Relaxed surfaces of Ti4V2O13 (C2/m)

Miller indices refer to the conventional cell with roughly a = 12.0 Å, b = 3.7 Å, c = 20.8 Å, beta = 92.1°. A slab's termination, or an adsorbate's site, needn't be the most stable one. Unless it was free, the lattice is the bulk crystal's, which may come from another functional.

A (001) slab (26 O, 8 Ti and 4 V atoms), relaxed in r2SCAN+rVV10:
38
Lattice="3.682 0 0 -1.841 5.9884 0 0 0 33.3819" pbc="T T F"
O 0 1.283 7.341
O 0 4.446 7.357
V 0 1.104 8.89
V 0 4.622 8.901
O 1.841 0.615 9.115
O 1.841 5.013 9.284
O 0 2.848 9.466
O 0 0.945 11.175
O 0 4.761 11.332
O 1.841 3.146 11.607
Ti 0 2.687 11.708
Ti 1.841 5.166 11.754
O 0 2.521 13.539
O 1.841 5.355 13.51
Ti 0 2.729 15.293
Ti 1.841 5.184 15.347
O 0 4.729 15.388
O 1.841 3.103 15.715
O 0 0.951 15.889
O 1.841 5.037 17.493
O 0 2.886 17.667
Ti 0 0.804 18.035
O 1.841 1.26 17.994
Ti 1.841 3.259 18.089
O 1.841 3.468 19.843
O 0 0.633 19.872
Ti 0 0.822 21.628
Ti 1.841 3.302 21.674
O 0 2.842 21.775
O 1.841 1.227 22.05
O 1.841 5.044 22.207
O 1.841 3.14 23.916
O 0 0.976 24.098
O 0 5.373 24.267
V 1.841 1.367 24.481
V 1.841 4.884 24.492
O 1.841 1.543 26.025
O 1.841 4.706 26.04

A (001) slab (52 O, 16 Ti and 8 V atoms), relaxed in r2SCAN+rVV10 with the first 42 atoms held:
76
Lattice="3.682 0 0 -1.841 5.9884 0 0 0 54.1052" pbc="T T F"
O 1.841 3.103 15.714
O 0 0.951 15.89
O 1.841 5.037 17.492
O 0 2.886 17.668
Ti 0 0.804 18.035
O 1.841 1.26 17.995
Ti 1.841 3.26 18.09
O 1.841 3.469 19.844
O 0 0.632 19.872
Ti 0 0.823 21.627
Ti 1.841 3.302 21.677
O 0 2.842 21.773
O 1.841 1.226 22.053
O 1.841 5.045 22.21
O 1.841 3.141 23.902
O 0 0.978 24.108
O 0 5.38 24.279
V 1.841 1.373 24.487
V 1.841 4.883 24.488
O 1.841 1.577 26.029
O 1.841 4.667 26.032
O 0 0.555 28.073
O 0 3.645 28.076
V 0 0.339 29.617
V 0 3.849 29.618
O 0 5.831 29.827
O 1.841 4.244 29.997
O 0 2.081 30.203
O 0 0.177 31.895
O 0 3.996 32.053
O 1.841 2.38 32.332
Ti 0 1.92 32.429
Ti 1.841 4.399 32.478
O 1.841 4.59 34.233
O 0 1.752 34.261
Ti 0 1.962 36.015
O 0 3.962 36.11
Ti 1.841 4.417 36.07
O 1.841 2.336 36.437
O 0 0.184 36.613
O 1.841 4.271 38.216
O 0 2.119 38.392
O 0 1.283 7.341
O 0 4.446 7.357
V 0 1.104 8.89
V 0 4.622 8.901
O 1.841 0.615 9.115
O 1.841 5.013 9.284
O 0 2.848 9.466
O 0 0.945 11.175
O 0 4.761 11.332
O 1.841 3.146 11.607
Ti 0 2.687 11.708
Ti 1.841 5.166 11.754
O 0 2.521 13.539
O 1.841 5.355 13.51
Ti 0 2.729 15.293
Ti 1.841 5.184 15.347
O 0 4.729 15.388
O 1.841 0.493 38.717
Ti 0 0.037 38.759
Ti 1.841 2.493 38.812
O 1.841 2.701 40.567
O 1.841 5.855 40.595
Ti 0 0.055 42.351
Ti 1.841 2.535 42.398
O 0 2.076 42.498
O 1.841 0.461 42.774
O 1.841 4.277 42.93
O 1.841 2.373 44.639
O 0 0.209 44.821
O 0 4.606 44.99
V 1.841 0.6 45.204
V 1.841 4.118 45.215
O 1.841 0.776 46.749
O 1.841 3.939 46.764
